Relaxed structures: R-3 Mo3Te4(11-20) on Pnma Sb2Se3(100)

2 cells of Mo3Te4(11-20) on 3 of Sb2Se3(100), with [0001] along [010]; the film is strained by +1.7% and −1.9% in the plane and +0.0% along its normal. The learned potential PET-MAD placed the film on the substrate, for up to three pairs of terminations. DFT then relaxed up to 6 Å on each side of the interface, with the rest of the substrate held and the rest of the film rigid, and the same atoms of each slab alone.

The interface (36 Mo, 48 Sb, 72 Se and 48 Te atoms), relaxed in r2SCAN+rVV10:
204
Lattice="-11.9745 0 0 -3.9915 -11.6356 0 0 0 56" pbc="T T F"
Se -14.972 -9.415 7.458
Se -10.981 -9.415 7.458
Se -6.989 -9.415 7.458
Sb -12.98 -11.11 8.33
Sb -8.989 -11.11 8.33
Sb -4.997 -11.11 8.33
Se -12.978 -6.355 8.275
Se -8.986 -6.355 8.275
Se -4.995 -6.355 8.275
Sb -10.982 -7.593 9.52
Sb -6.991 -7.593 9.52
Sb -2.999 -7.593 9.52
Se -10.977 -1.552 9.454
Se -6.986 -1.552 9.454
Se -2.994 -1.552 9.454
Sb -12.978 -3.757 10.436
Sb -8.986 -3.757 10.436
Sb -4.995 -3.757 10.436
Se -12.974 -10.143 10.708
Se -8.983 -10.143 10.708
Se -4.991 -10.143 10.708
Se -10.981 -5.22 11.539
Se -6.989 -5.22 11.539
Se -2.998 -5.22 11.539
Sb -10.982 -0.424 11.783
Sb -6.99 -0.424 11.783
Sb -2.999 -0.424 11.783
Se -8.981 -2.251 12.607
Se -4.989 -2.251 12.607
Se -0.998 -2.251 12.607
Se -10.977 -8.068 13.562
Se -6.985 -8.068 13.562
Se -2.994 -8.068 13.562
Sb -12.972 -6.258 14.341
Sb -8.981 -6.258 14.341
Sb -4.989 -6.258 14.341
Se -12.972 -11.002 14.553
Se -8.981 -11.002 14.553
Se -4.989 -11.002 14.553
Se -10.977 -4.331 15.443
Se -6.985 -4.331 15.443
Se -2.994 -4.331 15.443
Sb -14.968 -9.64 15.723
Sb -10.977 -9.64 15.723
Sb -6.985 -9.64 15.723
Sb -8.981 -1.996 16.443
Sb -4.989 -1.996 16.443
Sb -0.998 -1.996 16.443
Se -12.972 -7.304 16.723
Se -8.981 -7.304 16.723
Se -4.989 -7.304 16.723
Se -10.977 -0.633 17.613
Se -6.985 -0.633 17.613
Se -2.994 -0.633 17.613
Sb -10.977 -5.378 17.825
Sb -6.985 -5.378 17.825
Sb -2.994 -5.378 17.825
Se -12.972 -3.567 18.604
Se -8.981 -3.567 18.604
Se -4.989 -3.567 18.604
Se -14.968 -9.385 19.558
Se -10.977 -9.385 19.558
Se -6.985 -9.385 19.558
Sb -12.972 -11.196 20.338
Sb -8.981 -11.196 20.338
Sb -4.989 -11.196 20.338
Se -12.972 -6.451 20.55
Se -8.981 -6.451 20.55
Se -4.989 -6.451 20.55
Se -10.977 -1.487 21.439
Se -6.985 -1.487 21.439
Se -2.994 -1.487 21.439
Sb -10.977 -7.814 21.72
Sb -6.985 -7.814 21.72
Sb -2.994 -7.814 21.72
Sb -12.972 -3.822 22.439
Sb -8.981 -3.822 22.439
Sb -4.989 -3.822 22.439
Se -12.972 -10.149 22.72
Se -8.981 -10.149 22.72
Se -4.989 -10.149 22.72
Se -10.977 -5.184 23.609
Se -6.985 -5.184 23.609
Se -2.994 -5.184 23.609
Sb -10.977 -0.44 23.821
Sb -6.985 -0.44 23.821
Sb -2.994 -0.44 23.821
Se -8.981 -2.251 24.6
Se -4.989 -2.251 24.6
Se -0.998 -2.251 24.6
Se -10.936 -8.055 25.537
Se -2.916 -8.104 25.457
Se -7.035 -8.048 25.567
Sb -8.95 -6.207 26.288
Sb -4.942 -6.232 26.32
Sb -12.962 -6.236 26.367
Se -12.917 -10.998 26.545
Se -8.97 -11.042 26.601
Se -5.029 -10.989 26.561
Se -6.858 -4.402 27.323
Se -11.033 -4.287 27.448
Se -2.979 -4.376 27.521
Sb -14.954 -9.537 27.633
Sb -10.988 -9.568 27.703
Sb -6.96 -9.626 27.732
Sb -8.942 -1.818 28.37
Se -4.919 -7.433 28.621
Sb -1.107 -1.79 28.621
Sb -4.998 -1.702 28.579
Se -12.94 -7.376 28.695
Se -8.977 -7.261 28.715
Se -10.962 -0.531 29.608
Sb -10.805 -5.456 29.725
Sb -6.809 -5.418 29.722
Se -7.053 -0.568 29.79
Se -3.053 -0.419 29.85
Sb -3.035 -5.196 29.982
Se -8.741 -3.72 30.349
Se -5.02 -3.562 30.702
Se -13.119 -3.445 30.778
Te -7.088 -8.455 31.921
Te -10.493 -2.19 32.282
Te -5.139 -11.384 33.215
Te -9.274 -5.69 33.165
Mo -1.011 -2.548 33.441
Mo -9.254 -8.44 33.577
Te -9.245 -11.123 33.735
Te -13.069 -5.282 33.769
Mo -7.082 -6.985 34.234
Mo -7.035 -9.651 34.511
Mo -10.922 -3.779 34.517
Mo -11.007 -0.965 34.481
Te -3.427 -2.442 34.686
Te -11.554 -8.221 34.97
Te -4.787 -8.075 35.034
Te -8.71 -2.267 35.236
Mo -9.303 -6.85 35.766
Mo -1.359 -1.02 35.752
Mo -1.261 -3.639 35.95
Mo -9.303 -9.493 36.003
Te -7.093 -5.269 36.354
Te -15.237 -10.984 36.589
Mo -7.031 -8.082 36.654
Mo -11.027 -2.211 36.729
Te -7.162 -10.843 36.999
Te -3.164 -5.527 37.038
Te -11.063 -4.964 37.013
Te -11.18 -11.354 37.053
Te -9.193 -7.889 38.325
Te -1.21 -2.071 38.325
Te -13.2 -8.459 38.4
Te -5.217 -2.641 38.4
Mo -13.341 -11.22 38.706
Mo -5.358 -5.402 38.706
Te -5.216 -8.183 38.905
Te -9.208 -2.365 38.905
Mo -11.026 -9.816 39.372
Mo -3.043 -3.998 39.372
Mo -3.052 -6.631 39.605
Mo -7.044 -0.813 39.605
Te -15.599 -11.099 40.245
Te -7.616 -5.282 40.245
Te -8.75 -11.07 40.26
Te -12.742 -5.253 40.26
Mo -13.315 -9.718 40.903
Mo -5.332 -3.9 40.903
Mo -5.351 -6.533 41.141
Mo -9.342 -0.715 41.141
Te -11.148 -8.175 41.611
Te -3.165 -2.357 41.611
Mo -11.007 -10.954 41.8
Mo -3.024 -5.136 41.8
Te -3.171 -7.885 42.109
Te -7.162 -2.067 42.109
Te -7.174 -8.453 42.186
Te -11.165 -2.635 42.186
Te -5.215 -11.36 43.498
Te -13.17 -10.781 43.46
Te -9.206 -5.542 43.498
Te -5.187 -4.963 43.46
Mo -9.347 -8.298 43.831
Mo -1.364 -2.48 43.831
Te -9.213 -11.124 44.062
Te -13.204 -5.306 44.062
Mo -7.031 -6.87 44.499
Mo -11.023 -1.052 44.499
Mo -7.018 -9.523 44.737
Mo -11.009 -3.706 44.737
Te -11.595 -8.237 45.412
Te -4.739 -8.123 45.439
Te -3.612 -2.419 45.412
Te -8.731 -2.305 45.439
Mo -9.289 -6.784 46.012
Mo -1.306 -0.967 46.012
Mo -9.28 -9.403 46.2
Mo -1.297 -3.585 46.2
Te -15.102 -11.093 46.748
Te -7.119 -5.275 46.748
Mo -7.052 -7.989 46.862
Mo -11.043 -2.172 46.862
Te -7.101 -10.747 47.324
Te -11.093 -4.929 47.324
Te -9.215 -7.992 48.55
Te -1.232 -2.174 48.55

The strained slab of R-3 Mo3Te4(11-20) alone (36 Mo and 48 Te atoms), relaxed in r2SCAN+rVV10:
84
Lattice="-11.9745 0 0 -3.9915 -11.6356 0 0 0 30.24" pbc="T T F"
Te -7.039 -8.476 6.841
Te -11.03 -2.658 6.842
Te -5.237 -11.542 8.018
Te -9.229 -5.725 8.018
Mo -9.189 -8.493 8.469
Mo -1.206 -2.675 8.469
Te -9.161 -11.164 8.669
Te -13.152 -5.346 8.669
Mo -7.028 -7.017 9.126
Mo -11.02 -1.199 9.126
Mo -6.954 -9.692 9.434
Mo -10.945 -3.874 9.434
Te -11.482 -8.263 9.851
Te -4.734 -8.137 9.926
Te -3.499 -2.445 9.85
Te -8.725 -2.319 9.926
Mo -9.246 -6.868 10.63
Mo -1.263 -1.05 10.63
Mo -9.238 -9.516 10.92
Mo -13.23 -3.698 10.92
Te -15.036 -11.09 11.216
Te -7.053 -5.272 11.216
Mo -6.979 -8.085 11.545
Mo -10.97 -2.267 11.545
Te -11.126 -11.411 11.909
Te -7.053 -10.858 11.904
Te -3.143 -5.593 11.909
Te -11.045 -5.04 11.905
Te -9.154 -7.93 13.19
Te -1.171 -2.112 13.19
Te -13.161 -8.5 13.265
Te -5.178 -2.682 13.265
Mo -13.303 -11.261 13.571
Mo -5.32 -5.443 13.571
Te -5.178 -8.224 13.77
Te -9.169 -2.406 13.77
Mo -10.988 -9.857 14.237
Mo -3.005 -4.039 14.237
Mo -3.013 -6.672 14.47
Mo -7.005 -0.854 14.47
Te -15.56 -11.14 15.11
Te -8.711 -11.111 15.125
Te -12.703 -5.293 15.125
Te -7.577 -5.322 15.11
Mo -13.276 -9.759 15.768
Mo -5.293 -3.941 15.768
Mo -5.312 -6.574 16.006
Mo -9.303 -0.756 16.006
Te -11.109 -8.216 16.475
Te -3.126 -2.398 16.475
Mo -10.968 -10.994 16.665
Mo -2.985 -5.177 16.665
Te -3.132 -7.925 16.974
Te -7.124 -2.107 16.974
Te -7.135 -8.494 17.051
Te -11.126 -2.676 17.051
Te -13.131 -10.822 18.325
Te -5.148 -5.004 18.325
Te -5.176 -11.4 18.362
Te -9.167 -5.583 18.362
Mo -9.308 -8.339 18.696
Mo -1.325 -2.521 18.696
Te -9.174 -11.165 18.927
Te -13.165 -5.347 18.927
Mo -6.992 -6.91 19.364
Mo -10.984 -1.093 19.364
Mo -6.979 -9.564 19.602
Mo -10.97 -3.746 19.602
Te -11.557 -8.278 20.277
Te -4.7 -8.163 20.304
Te -3.574 -2.46 20.277
Te -8.692 -2.345 20.304
Mo -9.25 -6.825 20.877
Mo -1.267 -1.007 20.877
Mo -9.241 -9.444 21.064
Mo -1.258 -3.626 21.064
Te -15.063 -11.133 21.613
Te -7.081 -5.316 21.613
Mo -7.013 -8.03 21.727
Mo -11.004 -2.212 21.727
Te -7.062 -10.788 22.189
Te -11.054 -4.97 22.189
Te -9.177 -8.033 23.415
Te -1.194 -2.215 23.415
